Relaxed surfaces of InZn4AlMgO8 (Pm)

Miller indices refer to the conventional cell with roughly a = 5.7 Å, b = 3.2 Å, c = 18.9 Å, beta = 95.7°. A slab's termination, or an adsorbate's site, needn't be the most stable one. Unless it was free, the lattice is the bulk crystal's, which may come from another functional.

A (001) slab (2 Al, 2 In, 2 Mg, 16 O and 8 Zn atoms), relaxed in r2SCAN with the first 14 atoms held:
30
Lattice="3.2538 0 0 0 5.6572 0 0 0 31.413" pbc="T T F"
O 1.627 4.749 12.034
O 0 1.885 12.072
In 1.627 2.849 13.15
In 0 0.015 13.176
O 0 3.788 14.245
O 1.627 0.964 14.25
Zn 1.627 0.962 16.212
Zn 0 3.786 16.225
O 0 0.017 16.819
O 1.627 2.838 16.827
Zn 0 0.035 18.791
Zn 1.627 2.822 18.811
O 0 3.801 19.368
O 1.627 0.947 19.467
O 0 1.757 7.162
O 1.627 4.892 7.256
Zn 1.627 2.809 7.502
Al 0 0.044 7.604
O 0 0.015 9.421
O 1.627 2.845 9.525
Zn 0 1.916 10.105
Zn 1.627 4.713 10.089
Zn 0 3.771 21.345
Mg 1.627 0.967 21.423
O 0 0.019 22.039
O 1.627 2.848 21.959
Al 0 5.625 23.847
Mg 1.627 2.899 23.957
O 1.627 0.814 24.166
O 0 3.938 24.309
